Relaxed point defects in Ga3STe2 (C2/m)

Each is one defect in a periodic cell, named by the atoms that it adds and removes. Nearby atoms may have rearranged, and its site needn't be the most stable one. Unless it was free, the lattice is the bulk crystal's, which may come from another functional.

One interstitial Te atom (Ga24S8Te17, charge -2), loosely relaxed in r2SCAN+rVV10:
49
Lattice="-5.6042 -5.8706 8.3046 -5.6042 5.8706 8.3046 -7.9392 -5.8706 -8.4878" pbc="T T T"
Ga -8.166 -5.895 -7.246
Te -8.058 -2.106 -2.891
Te -11.34 -7.849 -2.594
Te -11.323 -3.892 -2.586
S -7.944 -5.872 -2.122
Ga -10.138 -5.878 -1.292
Ga -10.181 -1.81 -1.276
Ga -6.936 -3.912 -1.246
Ga -3.553 -1.793 -1.171
S -7.635 0.005 0.084
Ga -13.673 -7.657 1.017
Ga -13.664 -4.083 1.023
Ga -5.576 -0.012 0.996
Ga -10.372 -5.87 1.091
Ga -6.819 -3.903 1.186
Ga -10.092 -1.817 1.159
Ga -3.58 -1.699 1.259
S -12.523 -5.876 2.031
Te -12.595 -9.713 2.229
Te -12.56 -2.038 2.244
S -2.316 0.005 2.289
Te -9.179 -7.797 2.411
Te -9.162 -3.962 2.42
Te -5.744 -2.154 2.795
Te -9.327 -0.006 2.816
Te -13.675 -3.76 5.404
Te -10.204 -2.019 5.814
Te -10.207 2.028 5.79
Te -6.817 3.898 5.823
S -10.112 -5.852 5.916
Te -6.829 -3.934 5.901
S -16.965 -5.876 6.057
S -6.835 -0.002 6.052
Ga -12.398 -5.864 6.337
Ga -15.803 -4.061 7.027
Ga -8.978 0.017 7.038
Ga -12.549 -1.968 7.054
Ga -5.759 -1.812 7.102
Ga -5.75 1.81 7.101
Ga -9.189 -4.057 7.18
Ga -9.228 0.028 9.434
Ga -15.735 -4.073 9.47
Ga -12.432 -2.01 9.489
Ga -9.129 -4.086 9.611
S -11.405 -0.022 10.264
Te -8.02 1.958 10.748
Te -8.016 -1.888 10.773
Te -11.317 -3.772 11.099
Ga -11.195 -0.035 15.465

One interstitial Te atom (Ga24S8Te17, charge -4), relaxed in r2SCAN+rVV10:
49
Lattice="-5.6042 -5.8706 8.3046 -5.6042 5.8706 8.3046 -7.9392 -5.8706 -8.4878" pbc="T T T"
Ga -8.336 -5.938 -7.028
Te -11.359 -4.121 -2.975
Te -7.637 -1.97 -2.706
Te -11.231 -7.895 -2.588
Ga -10.234 -1.787 -2.282
S -7.894 -5.779 -2.225
Ga -10.086 -5.814 -1.349
Ga -6.817 -3.953 -1.159
Ga -3.35 -1.712 -1.229
Te -11.19 -1.671 0.061
Ga -8.72 -1.937 0.849
Ga -13.413 -7.739 0.999
Ga -10.297 -5.755 1.072
Ga -13.463 -3.845 1.17
Ga -3.41 -1.776 1.182
Ga -6.85 0.041 1.202
Ga -6.814 -4.017 1.291
S -12.446 -5.826 2.006
Te -9.212 -7.932 2.095
Te -12.416 -9.813 2.313
S -2.6 0.095 2.318
S -8.88 0.158 2.291
Te -5.666 -1.947 2.541
Te -9.051 -4.127 2.686
Te -13.047 -1.912 2.913
S -16.302 -5.788 4.927
Te -10.098 -1.841 5.686
Te -6.823 -3.735 5.802
Te -13.493 -3.844 5.905
Te -10.035 2.037 5.857
Te -6.568 4.148 5.919
S -10.114 -5.813 6.076
S -6.708 0.159 6.246
Ga -16.769 -4.586 6.859
Ga -9.108 -3.921 7.028
Ga -12.391 -1.783 7.004
Ga -12.283 -5.802 7.082
Ga -5.63 -1.747 7.075
Ga -8.868 0.02 7.108
Ga -5.509 2.047 7.203
Ga -5.474 -5.545 7.427
Ga -15.748 -4.382 9.108
Ga -9.033 -3.96 9.442
Ga -12.394 -1.743 9.403
Ga -9.189 -0.004 9.492
S -11.272 -0.029 10.525
Te -11.302 -3.741 10.73
Te -7.847 -1.961 10.697
Te -7.996 1.984 10.698

One interstitial Te atom (Ga24S8Te17, charge +1, atomic moments summing to 0.6 μB), relaxed in r2SCAN+rVV10:
49
Lattice="-5.6042 -5.8706 8.3046 -5.6042 5.8706 8.3046 -7.9392 -5.8706 -8.4878" pbc="T T T"
Ga -8.054 -5.895 -7.229
Te -11.252 -7.909 -2.7
Te -11.275 -3.899 -2.726
S -7.789 -5.918 -2.466
Te -7.965 -2.031 -2.49
Ga -9.951 -5.891 -1.579
Ga -6.759 -4.102 -1.37
Ga -10.294 -1.888 -1.279
Ga -3.37 -1.988 -1.181
Ga -10.062 -5.847 0.805
Ga -13.555 -7.836 0.932
Ga -13.556 -3.947 0.941
Ga -6.63 -4.046 1.039
Ga -10.169 -1.833 1.131
Ga -3.327 -1.884 1.235
Ga -6.977 -0.04 1.341
S -12.332 -5.889 1.613
Te -8.959 -3.903 2.248
S -9.14 -0.017 2.228
S -2.266 -0.035 2.206
Te -9.02 -7.818 2.267
Te -12.483 -9.761 2.393
Te -12.495 -2.02 2.406
Te -5.654 -2.032 2.485
Te -11.264 -5.905 4.034
Te -6.713 -3.987 5.748
Te -10.051 -2.048 5.673
Te -10.036 1.956 5.661
Te -13.509 -3.988 5.8
Te -6.714 3.917 5.758
S -16.909 -5.898 5.998
S -6.722 -0.03 6.04
S -10.2 -5.916 6.452
Ga -12.383 -1.867 6.933
Ga -15.87 -4.061 7.015
Ga -5.668 -1.889 7.004
Ga -8.873 -0.043 6.987
Ga -5.663 1.821 7.013
Ga -8.973 -3.971 7.132
Ga -12.471 -5.959 7.261
Ga -15.754 -4.068 9.439
Ga -12.263 -1.875 9.358
Ga -9.092 -0.036 9.409
Ga -8.924 -4.045 9.548
S -11.225 -0.037 10.372
Te -11.276 -3.897 10.77
Te -7.877 -1.949 10.801
Te -7.879 1.889 10.792
Ga -11.104 -0.03 15.447

One interstitial Te atom (Ga24S8Te17, charge -1, atomic moments summing to 0.6 μB), loosely relaxed in r2SCAN+rVV10:
49
Lattice="-5.6042 -5.8706 8.3046 -5.6042 5.8706 8.3046 -7.9392 -5.8706 -8.4878" pbc="T T T"
Ga -8.153 -5.883 -7.236
Te -8.09 -2.11 -2.924
Te -11.337 -7.851 -2.583
Te -11.329 -3.878 -2.589
S -7.962 -5.869 -2.147
Ga -10.149 -5.866 -1.293
Ga -6.944 -3.91 -1.296
Ga -10.19 -1.807 -1.263
Ga -3.583 -1.804 -1.175
S -7.625 -0.086 0.025
Ga -13.628 -7.657 1.036
Ga -13.613 -4.073 1.036
Ga -10.375 -5.868 1.096
Ga -6.854 -3.916 1.136
Ga -10.113 -1.813 1.179
Ga -5.78 -0.017 1.225
Ga -3.497 -1.78 1.261
S -12.514 -5.868 2.069
Te -12.577 -9.723 2.265
Te -12.559 -2.016 2.283
S -2.334 -0.005 2.273
Te -9.176 -7.788 2.424
Te -9.16 -3.953 2.423
Te -5.703 -2.156 2.764
Te -9.296 0.002 2.818
Te -13.676 -3.769 5.417
Te -10.2 -2.018 5.798
Te -10.199 2.028 5.771
S -10.102 -5.863 5.912
Te -6.827 -3.905 5.922
Te -6.823 3.906 5.878
S -16.963 -5.866 6.065
S -6.817 0.011 6.052
Ga -12.383 -5.886 6.279
Ga -15.807 -4.056 7.048
Ga -12.547 -1.948 7.021
Ga -8.964 0.017 7.012
Ga -5.744 -1.79 7.121
Ga -5.736 1.813 7.117
Ga -9.206 -4.057 7.155
Ga -9.234 0.013 9.4
Ga -15.738 -4.06 9.492
Ga -12.465 -1.969 9.452
Ga -9.108 -4.084 9.592
S -11.406 -0.008 10.247
Te -8.018 -1.914 10.731
Te -8 1.928 10.732
Te -11.32 -3.755 11.076
Ga -11.181 -0.011 15.477

One interstitial Te atom (Ga24S8Te17, charge -3, atomic moments summing to 0.6 μB), loosely relaxed in r2SCAN+rVV10:
49
Lattice="-5.6042 -5.8706 8.3046 -5.6042 5.8706 8.3046 -7.9392 -5.8706 -8.4878" pbc="T T T"
Ga -8.34 -5.983 -7.188
Te -11.381 -4.039 -2.974
Te -7.693 -1.936 -2.751
Te -11.208 -7.812 -2.569
S -7.903 -5.753 -2.267
Ga -10.275 -1.741 -2.209
Ga -10.083 -5.718 -1.351
Ga -6.839 -3.938 -1.177
Ga -3.37 -1.754 -1.191
Te -11.182 -1.715 0.144
Ga -8.697 -1.94 0.882
Ga -13.427 -7.718 1.015
Ga -10.296 -5.723 1.071
Ga -13.499 -3.848 1.147
Ga -3.41 -1.786 1.221
Ga -6.88 0.062 1.24
Ga -6.831 -4.014 1.281
S -12.447 -5.81 1.992
Te -9.237 -7.925 2.099
Te -12.487 -9.84 2.302
S -2.588 0.089 2.326
S -8.897 0.164 2.362
Te -5.688 -1.939 2.539
Te -9.041 -4.144 2.714
Te -13.055 -1.909 2.877
S -16.82 -5.686 5.265
Te -10.094 -1.906 5.702
Te -13.433 -3.902 5.763
Te -6.733 -3.767 5.751
Te -10.071 2.034 5.838
Te -6.686 4.027 5.819
S -10.12 -5.823 6.145
S -6.72 0.107 6.214
Ga -15.893 -4.217 6.832
Ga -9.005 -3.957 7.049
Ga -12.42 -1.753 6.972
Ga -12.29 -5.861 7.121
Ga -5.65 -1.791 7.099
Ga -8.882 0.011 7.086
Ga -5.575 2.016 7.174
Ga -15.837 -4.417 9.271
Ga -12.444 -1.776 9.375
Ga -9.012 -3.962 9.466
Ga -9.184 -0.011 9.472
S -11.293 -0.047 10.45
Te -11.311 -3.731 10.708
Te -7.849 -1.944 10.731
Te -8.021 1.955 10.738
Ga -10.88 0.135 15.471

One interstitial S atom (Ga24S9Te16, charge +2), loosely relaxed in r2SCAN+rVV10:
49
Lattice="-5.6042 -5.8706 8.3046 -5.6042 5.8706 8.3046 -7.9392 -5.8706 -8.4878" pbc="T T T"
Ga -8.224 -5.964 -7.312
Te -11.366 -7.648 -2.877
Te -11.254 -3.919 -2.662
Te -7.863 -2.009 -2.709
S -7.909 -5.892 -2.324
Ga -10.04 -5.886 -1.354
Ga -10.221 -1.795 -1.444
Ga -6.836 -4.051 -1.295
Ga -3.451 -1.927 -1.256
Ga -13.61 -7.566 0.905
Ga -10.293 -5.922 1.041
Ga -13.453 -3.998 0.978
Ga -10.104 -1.761 1.009
Ga -6.731 -4.079 1.146
Ga -3.339 -1.962 1.181
Ga -6.634 -0.255 1.247
S -12.433 -5.856 1.978
Te -12.587 -9.667 2.169
S -8.765 -0.164 2.163
S -2.364 -0.072 2.19
Te -9.112 -3.915 2.307
Te -12.428 -1.924 2.323
Te -9.035 -7.824 2.461
Te -5.57 -2.179 2.577
S -17.095 -6.048 5.619
Te -6.765 -3.91 5.745
Te -10.139 1.92 5.706
Te -6.778 3.851 5.715
Te -10.171 -2.033 5.756
S -10.105 -5.927 6.029
S -6.826 0.038 6.028
Ga -16.336 -4.048 6.358
Te -13.698 -3.979 6.8
Ga -5.747 -1.791 6.977
Ga -5.688 1.835 7.05
Ga -12.108 -6.221 7.129
Ga -9.069 -4.071 7.061
Ga -8.939 -0.017 7.057
Ga -12.345 -1.627 7.172
S -16.814 -4.611 8.621
Ga -14.697 -4.089 9.317
Ga -8.944 -4.073 9.47
Ga -9.098 0.018 9.491
Ga -12.246 -1.75 9.59
S -11.19 0.049 10.559
Te -11.257 -3.956 10.746
Te -7.909 -1.994 10.765
Te -7.779 1.922 10.814
Ga -11.217 -0.059 15.339

One interstitial S atom (Ga24S9Te16, charge -2), loosely relaxed in r2SCAN+rVV10:
49
Lattice="-5.6042 -5.8706 8.3046 -5.6042 5.8706 8.3046 -7.9392 -5.8706 -8.4878" pbc="T T T"
Ga -7.963 -5.783 -7.373
Te -11.384 -7.482 -3.111
Te -11.206 -3.861 -2.569
Te -7.845 -1.966 -2.586
S -7.903 -5.897 -2.28
Ga -10.105 -6.02 -1.39
Ga -10.222 -1.682 -1.396
Ga -6.855 -4.05 -1.294
Ga -3.412 -1.825 -1.245
S -10.491 -8.986 -0.308
Ga -13.417 -7.749 0.935
Ga -13.496 -4.03 1.034
Ga -10.142 -1.723 1.029
Ga -10.26 -5.918 1.053
Ga -6.779 -4.003 1.11
Ga -6.998 0.102 1.069
Ga -3.348 -1.83 1.155
S -12.422 -5.886 2.014
S -2.22 0.036 2.033
S -9.054 0.033 2.243
Te -9.123 -3.848 2.337
Te -12.488 -1.9 2.308
Te -5.731 -1.909 2.355
Te -12.668 -9.758 2.587
Te -8.98 -7.592 2.745
Te -13.275 -3.849 5.419
S -16.943 -5.93 5.628
Te -6.693 -3.866 5.726
Te -10.112 -1.911 5.81
Te -10.105 1.974 5.775
Te -6.666 3.947 5.881
S -10.076 -5.868 6.1
S -6.758 0.052 6.157
Ga -12.334 -5.772 6.957
Ga -9.004 -4.004 7.018
Ga -12.513 -1.904 7.011
Ga -5.479 -1.81 6.959
Ga -15.144 -4.985 7.147
Ga -8.874 0.035 7.093
Ga -5.603 1.852 7.111
Ga -8.951 -3.989 9.425
Ga -12.431 -1.853 9.461
Ga -9.138 0.041 9.475
Ga -15.778 -3.848 10.048
S -11.297 0.016 10.391
Te -11.274 -3.896 10.74
Te -7.874 -1.928 10.71
Te -7.906 1.987 10.797
Ga -10.938 0.118 15.309

One interstitial S atom (Ga24S9Te16, charge -4), loosely relaxed in r2SCAN+rVV10:
49
Lattice="-5.6042 -5.8706 8.3046 -5.6042 5.8706 8.3046 -7.9392 -5.8706 -8.4878" pbc="T T T"
Ga -7.972 -5.86 -7.236
Te -11.263 -3.77 -2.735
S -7.674 -5.897 -2.643
Te -7.933 -1.958 -2.503
Ga -9.968 -6.007 -2.216
Ga -12.399 -8.369 -1.324
Ga -6.923 -4.115 -1.321
Ga -3.451 -1.806 -1.3
Ga -10.216 -1.987 -1.094
S -9.948 -6.818 -0.155
Ga -10.826 -4.879 0.729
Ga -13.247 -7.668 0.878
Ga -13.343 -4.097 0.977
Ga -6.919 -4.226 1.096
Ga -3.332 -1.88 1.099
Ga -6.962 -0.023 1.164
Ga -10.019 -1.984 1.336
S -2.239 -0.026 2.086
Te -5.747 -2.114 2.198
S -12.616 -5.921 2.251
Te -12.468 -2.005 2.414
S -8.943 -0.149 2.368
Te -12.46 -9.792 2.463
Te -9.003 -4.043 2.669
Te -8.897 -8.064 2.831
Te -3.664 -1.473 4.896
Te -13.82 -3.845 5.832
Te -10.151 -2.005 5.801
Te -10.192 2.004 5.788
Te -6.703 3.893 5.796
Te -6.514 -3.931 5.853
S -10.211 -5.841 6.088
S -6.817 -0.003 6.114
S -16.823 -6.006 6.219
Ga -8.93 -4.032 6.986
Ga -8.876 0.035 6.996
Ga -5.697 1.728 7.049
Ga -12.406 -5.773 7.051
Ga -12.571 -1.839 7.053
Ga -16.118 -4.025 7.363
Ga -8.915 -4.081 9.38
Ga -9.171 -0.039 9.366
Ga -12.506 -1.901 9.51
Ga -15.57 -4.106 9.718
S -11.278 -0.081 10.406
Te -7.793 -1.993 10.533
Te -7.91 1.92 10.636
Te -11.194 -3.974 10.679
Ga -11.078 -0.091 15.461

One interstitial S atom (Ga24S9Te16, charge +1, atomic moments summing to 0.6 μB), loosely relaxed in r2SCAN+rVV10:
49
Lattice="-5.6042 -5.8706 8.3046 -5.6042 5.8706 8.3046 -7.9392 -5.8706 -8.4878" pbc="T T T"
Ga -8.145 -5.891 -7.26
Te -11.351 -7.676 -2.911
Te -11.235 -3.946 -2.676
Te -7.865 -1.961 -2.667
S -7.889 -5.892 -2.319
Ga -10.267 -1.78 -1.481
Ga -10.038 -5.931 -1.372
Ga -6.82 -4.038 -1.318
Ga -3.451 -1.928 -1.242
Ga -13.544 -7.727 1.026
Ga -10.296 -5.939 1.029
Ga -13.432 -4.028 0.99
Ga -10.161 -1.714 0.96
Ga -6.74 -4.055 1.12
Ga -3.354 -1.942 1.189
Ga -6.676 -0.216 1.247
S -12.421 -5.892 1.991
S -8.835 -0.1 2.087
Te -9.129 -3.89 2.239
S -2.357 -0.072 2.173
Te -12.43 -1.949 2.335
Te -9.021 -7.818 2.446
Te -12.727 -9.749 2.507
Te -5.607 -2.152 2.569
S -17.121 -6.096 5.519
Te -10.133 -2.028 5.746
Te -10.108 1.921 5.695
Te -6.751 -3.934 5.77
Te -6.764 3.825 5.766
S -10.092 -5.924 6.035
S -6.78 -0.029 6.123
Ga -16.284 -4.116 6.271
Te -13.647 -3.946 6.742
Ga -12.102 -6.163 7.142
Ga -9.055 -4.071 7.074
Ga -5.666 -1.873 7.072
Ga -8.926 -0.021 7.067
Ga -5.648 1.803 7.068
Ga -12.305 -1.629 7.162
S -16.869 -4.435 8.442
Ga -14.818 -4.034 9.22
Ga -8.954 -4.075 9.484
Ga -9.129 0.023 9.487
Ga -12.243 -1.74 9.582
S -11.218 0.079 10.554
Te -7.954 -1.968 10.748
Te -11.272 -3.945 10.751
Te -7.784 1.923 10.79
Ga -11.171 -0.065 15.379

One interstitial S atom (Ga24S9Te16, charge -1, atomic moments summing to 0.6 μB), loosely relaxed in r2SCAN+rVV10:
49
Lattice="-5.6042 -5.8706 8.3046 -5.6042 5.8706 8.3046 -7.9392 -5.8706 -8.4878" pbc="T T T"
Ga -7.969 -5.775 -7.324
Te -11.384 -7.497 -3.115
Te -11.197 -3.874 -2.591
Te -7.847 -1.947 -2.568
S -7.904 -5.899 -2.275
Ga -10.104 -6.024 -1.4
Ga -10.245 -1.738 -1.412
Ga -6.825 -4.053 -1.307
Ga -3.402 -1.837 -1.234
S -10.576 -8.999 -0.296
Ga -13.44 -7.744 0.952
Ga -10.26 -5.911 1.038
Ga -13.489 -4.039 1.025
Ga -10.162 -1.69 1.012
Ga -6.75 -4.01 1.094
Ga -6.919 0.103 1.1
Ga -3.346 -1.833 1.171
S -12.413 -5.886 2.007
S -2.219 0.024 2.064
S -9.02 0.029 2.185
Te -9.115 -3.809 2.268
Te -12.473 -1.915 2.307
Te -5.725 -1.926 2.373
Te -12.658 -9.744 2.609
Te -9 -7.595 2.733
Te -13.296 -3.886 5.486
S -16.963 -5.95 5.62
Te -6.685 -3.854 5.741
Te -10.111 -1.939 5.808
Te -10.079 1.984 5.753
Te -6.654 3.936 5.873
S -10.062 -5.865 6.097
S -6.764 0.046 6.145
Ga -15.324 -4.838 6.884
Ga -12.243 -5.811 6.988
Ga -8.988 -4.002 7.046
Ga -12.495 -1.879 7.043
Ga -5.482 -1.798 6.975
Ga -8.88 0.035 7.09
Ga -5.606 1.838 7.104
Ga -8.942 -3.997 9.455
Ga -12.43 -1.842 9.49
Ga -9.135 0.039 9.477
Ga -15.776 -3.869 10.067
S -11.29 0.018 10.406
Te -7.891 -1.929 10.727
Te -11.263 -3.868 10.773
Te -7.892 1.989 10.794
Ga -10.985 0.114 15.35

One interstitial S atom (Ga24S9Te16, charge -3, atomic moments summing to 0.6 μB), loosely relaxed in r2SCAN+rVV10:
49
Lattice="-5.6042 -5.8706 8.3046 -5.6042 5.8706 8.3046 -7.9392 -5.8706 -8.4878" pbc="T T T"
Ga -7.977 -5.848 -7.246
S -7.668 -5.901 -2.653
Te -11.238 -3.762 -2.617
Te -7.913 -1.954 -2.528
Ga -9.951 -6.019 -2.232
Ga -12.404 -8.385 -1.377
Ga -6.889 -4.11 -1.364
Ga -3.448 -1.806 -1.301
Ga -10.171 -1.898 -1.107
S -9.969 -6.932 -0.186
Ga -13.293 -7.715 0.828
Ga -10.793 -5.139 0.904
Ga -6.875 -4.219 1.049
Ga -13.505 -4.061 1.018
Ga -3.347 -1.867 1.104
Ga -6.958 0.001 1.175
Ga -10.035 -1.902 1.317
S -2.238 -0.027 2.096
S -12.608 -5.896 2.191
Te -5.765 -2.109 2.206
Te -12.475 -2.014 2.402
S -8.952 -0.13 2.382
Te -12.467 -9.777 2.461
Te -9.044 -4.032 2.571
Te -8.897 -8.053 2.827
Te -3.698 -1.415 4.874
Te -6.53 -3.952 5.806
Te -13.787 -3.834 5.831
Te -10.133 -2.01 5.805
Te -10.157 2.009 5.761
Te -6.687 3.857 5.813
S -10.204 -5.83 6.099
S -16.827 -5.985 6.176
S -6.777 -0.059 6.203
Ga -8.915 -4.031 6.997
Ga -8.87 0.037 7.004
Ga -12.397 -5.779 7.058
Ga -12.539 -1.83 7.052
Ga -5.697 1.712 7.086
Ga -16.101 -4.027 7.327
Ga -8.916 -4.079 9.393
Ga -9.177 -0.022 9.374
Ga -12.494 -1.894 9.513
Ga -15.585 -4.091 9.703
S -11.281 -0.067 10.41
Te -7.802 -1.978 10.539
Te -11.188 -3.952 10.709
Te -7.953 1.945 10.708
Ga -11.082 -0.087 15.445

Ga in place of one Te atom (Ga25S8Te15, charge +1), relaxed in r2SCAN+rVV10:
48
Lattice="-5.6042 -5.8706 8.3046 -5.6042 5.8706 8.3046 -7.9392 -5.8706 -8.4878" pbc="T T T"
Ga -8.103 -5.862 -7.293
Te -11.261 -7.919 -2.697
Te -11.228 -3.956 -2.58
Te -7.846 -1.938 -2.581
S -7.813 -5.877 -2.312
Ga -9.958 -6.006 -1.48
Ga -6.77 -4.012 -1.317
Ga -10.174 -1.853 -1.329
Ga -3.446 -1.847 -1.243
Ga -10.284 -5.865 0.944
Ga -13.53 -7.756 0.994
Ga -13.517 -3.991 1.003
Ga -6.691 -3.989 1.116
Ga -10.135 -1.842 1.103
Ga -3.383 -1.842 1.179
Ga -6.926 0.052 1.191
Ga -8.927 -7.972 1.86
S -12.395 -5.889 1.88
S -9.081 -0.033 2.128
S -2.31 0.007 2.136
Te -9.06 -4.009 2.34
Te -12.469 -1.97 2.329
Te -12.557 -9.792 2.402
Te -5.709 -1.933 2.472
Te -10.08 -1.977 5.726
Te -10.059 1.991 5.674
Te -13.477 -3.874 5.809
Te -6.708 -3.934 5.758
Te -6.732 3.893 5.76
S -16.879 -5.918 5.971
S -10.13 -5.865 6.1
S -6.718 -0.016 6.084
Ga -15.846 -4.083 7.044
Ga -8.875 0.006 7.01
Ga -12.26 -5.847 7.08
Ga -9.028 -4.022 7.056
Ga -5.651 -1.874 7.058
Ga -12.36 -1.824 7.1
Ga -5.681 1.831 7.067
Ga -9.051 0.053 9.436
Ga -15.845 -4.039 9.5
Ga -8.991 -4.004 9.476
Ga -12.262 -1.636 9.559
S -11.138 0.127 10.482
Te -11.302 -3.834 10.802
Te -7.911 -1.938 10.773
Te -7.868 1.992 10.789
Ga -11.093 -0.023 15.386

Ga in place of one Te atom (Ga25S8Te15, charge -3), loosely relaxed in r2SCAN+rVV10:
48
Lattice="-5.6042 -5.8706 8.3046 -5.6042 5.8706 8.3046 -7.9392 -5.8706 -8.4878" pbc="T T T"
Ga -8.035 -5.839 -7.341
Te -11.256 -3.9 -2.739
Te -11.232 -7.845 -2.615
Te -7.864 -1.977 -2.637
S -7.928 -5.863 -2.22
Ga -10.237 -1.851 -1.413
Ga -6.826 -4.044 -1.288
Ga -3.453 -1.831 -1.342
Ga -10.087 -5.837 -1.153
Ga -13.524 -7.692 1.016
Ga -13.478 -4.049 0.972
Ga -10.084 -1.883 1.003
Ga -6.732 -4.037 1.132
Ga -3.367 -1.836 1.078
Ga -6.903 -0.007 1.092
Ga -10.161 -6.276 1.294
S -12.504 -5.857 2.016
S -9.034 -0.074 1.995
S -2.273 -0.006 2.057
Te -12.441 -9.763 2.247
Te -9.073 -3.922 2.338
Te -12.44 -1.962 2.263
Te -5.65 -1.957 2.396
Ga -9.123 -7.884 2.881
Te -13.472 -3.875 5.69
Te -10.095 -1.957 5.708
Te -10.106 1.959 5.675
Te -6.718 3.902 5.714
Te -6.698 -3.888 5.772
S -16.892 -5.873 5.912
S -10.132 -5.841 6.016
S -6.724 0.01 6.07
Ga -12.293 -5.845 6.981
Ga -9.045 -4.001 7.025
Ga -8.879 -0.003 7.019
Ga -5.622 1.857 7.039
Ga -15.801 -4.054 7.096
Ga -5.624 -1.82 7.083
Ga -12.422 -1.835 7.174
Ga -9.032 -4.028 9.448
Ga -9.15 0 9.422
Ga -15.442 -3.737 9.52
Ga -12.809 -1.787 9.621
S -11.245 0.02 10.38
Te -11.333 -3.906 10.695
Te -7.933 -1.972 10.741
Te -7.897 1.996 10.686
Ga -11.08 -0.021 15.353

Ga in place of one Te atom (Ga25S8Te15, charge -2, atomic moments summing to 0.5 μB), loosely relaxed in r2SCAN+rVV10:
48
Lattice="-5.6042 -5.8706 8.3046 -5.6042 5.8706 8.3046 -7.9392 -5.8706 -8.4878" pbc="T T T"
Ga -8.032 -5.863 -7.362
Te -11.216 -3.943 -2.682
Te -11.208 -7.839 -2.588
Te -7.845 -1.968 -2.64
S -7.905 -5.884 -2.18
Ga -10.21 -1.853 -1.405
Ga -6.795 -4.031 -1.298
Ga -3.429 -1.83 -1.345
Ga -10.047 -5.873 -1.123
Ga -13.522 -7.7 1.018
Ga -13.501 -4.005 0.952
Ga -10.089 -1.888 1.01
Ga -6.706 -4.026 1.128
Ga -3.363 -1.841 1.079
Ga -6.891 -0.004 1.112
Ga -10.263 -6.111 1.332
S -12.545 -5.825 2.016
S -9.025 -0.105 2.041
S -2.259 -0.014 2.045
Te -12.486 -9.79 2.278
Te -12.438 -1.963 2.276
Te -9.048 -3.899 2.354
Te -5.642 -1.954 2.412
Ga -9.09 -7.896 2.455
Te -10.089 1.98 5.647
Te -13.467 -3.873 5.74
Te -10.113 -1.951 5.731
Te -6.711 3.91 5.67
Te -6.683 -3.881 5.757
S -16.867 -5.88 5.907
S -10.12 -5.846 6.013
S -6.712 0.005 6.062
Ga -12.268 -5.855 7
Ga -9.03 -4.004 7.01
Ga -8.87 0.016 6.995
Ga -5.628 1.868 7.015
Ga -15.807 -4.063 7.087
Ga -5.62 -1.824 7.085
Ga -12.411 -1.846 7.195
Ga -8.993 -4.032 9.431
Ga -9.115 0.03 9.409
Ga -15.56 -3.924 9.53
Ga -12.55 -1.783 9.658
S -11.192 0.054 10.424
Te -11.266 -3.936 10.735
Te -7.934 -1.957 10.727
Te -7.884 2.005 10.703
Ga -11.071 -0.02 15.325

Ga in place of one S atom (Ga25S7Te16, charge +1), loosely relaxed in r2SCAN+rVV10:
48
Lattice="-5.6042 -5.8706 8.3046 -5.6042 5.8706 8.3046 -7.9392 -5.8706 -8.4878" pbc="T T T"
Ga -8.078 -5.875 -7.312
Te -11.229 -7.85 -2.679
Te -11.22 -3.893 -2.634
Te -7.859 -1.935 -2.488
S -7.871 -5.879 -2.31
Ga -10.015 -5.886 -1.369
Ga -6.777 -4.051 -1.334
Ga -3.394 -1.882 -1.329
Ga -10.237 -1.796 -1.321
Ga -13.515 -7.694 0.983
Ga -10.272 -5.859 1.04
Ga -13.526 -4.068 0.984
Ga -6.689 -3.98 1.1
Ga -3.311 -1.915 1.098
Ga -10.34 -1.439 1.116
Ga -6.986 0.061 1.491
S -12.403 -5.881 1.976
S -2.302 -0.008 2.015
Te -9.088 -8.004 2.275
Te -9.077 -3.733 2.251
Te -12.555 -9.757 2.357
Te -12.599 -2.006 2.36
Te -5.557 -2.003 2.431
Ga -9.003 -0.018 3.035
Te -10.046 -1.945 5.645
Te -6.673 -3.927 5.718
Te -10.031 1.887 5.65
Te -6.675 3.901 5.727
S -16.892 -5.882 5.85
Te -13.44 -3.955 5.785
S -6.739 -0.018 6.074
S -10.17 -5.881 6.221
Ga -15.831 -4.079 6.909
Ga -8.989 -4.013 6.99
Ga -5.641 -1.862 7.043
Ga -12.39 -1.841 6.978
Ga -5.649 1.83 7.05
Ga -8.869 -0.033 7.078
Ga -12.314 -5.88 7.282
Ga -15.905 -4.342 9.35
Ga -8.901 -3.96 9.412
Ga -12.305 -1.881 9.413
Ga -9.149 -0.014 9.502
S -11.318 0.003 10.407
Te -11.121 -3.814 10.769
Te -7.869 -1.947 10.792
Te -7.89 1.939 10.778
Ga -11.058 -0.008 15.359

Ga in place of one S atom (Ga25S7Te16, charge -1), relaxed in r2SCAN+rVV10:
48
Lattice="-5.6042 -5.8706 8.3046 -5.6042 5.8706 8.3046 -7.9392 -5.8706 -8.4878" pbc="T T T"
Ga -8.051 -5.873 -7.239
Te -11.217 -7.863 -2.691
Te -11.223 -3.907 -2.728
Te -7.891 -1.944 -2.498
S -7.866 -5.873 -2.275
Ga -10.044 -5.871 -1.382
Ga -6.815 -4.017 -1.273
Ga -3.418 -1.839 -1.304
Ga -10.246 -1.908 -1.207
Ga -13.528 -7.677 0.961
Ga -10.251 -5.858 1.029
Ga -13.516 -4.07 0.968
Ga -3.341 -1.875 1.116
Ga -6.74 -4.011 1.153
Ga -10.22 -1.927 1.23
Ga -6.806 -0.013 1.3
Ga -9.08 0 1.902
S -12.41 -5.877 1.966
S -2.296 -0.01 2.111
Te -12.599 -9.684 2.381
Te -9.082 -7.732 2.439
Te -9.074 -3.976 2.419
Te -12.595 -2.052 2.384
Te -5.567 -2.034 2.484
Te -10.106 -1.976 5.707
Te -10.101 1.965 5.697
Te -13.486 -3.95 5.824
Te -6.674 -3.933 5.78
Te -6.665 3.92 5.782
S -10.093 -5.873 6.022
S -6.74 -0.002 6.031
S -16.844 -5.868 6.078
Ga -9.023 -4.038 7.016
Ga -12.426 -1.859 7.035
Ga -5.624 -1.829 7.027
Ga -8.884 -0.003 7.005
Ga -5.612 1.818 7.031
Ga -15.835 -3.992 7.138
Ga -12.187 -5.889 7.167
Ga -8.946 -4.01 9.436
Ga -9.156 0.001 9.405
Ga -12.36 -1.87 9.46
Ga -15.814 -3.93 9.587
S -11.268 -0.009 10.396
Te -7.908 -1.922 10.706
Te -7.897 1.922 10.706
Te -11.185 -3.851 10.786
Ga -11.056 -0.004 15.453
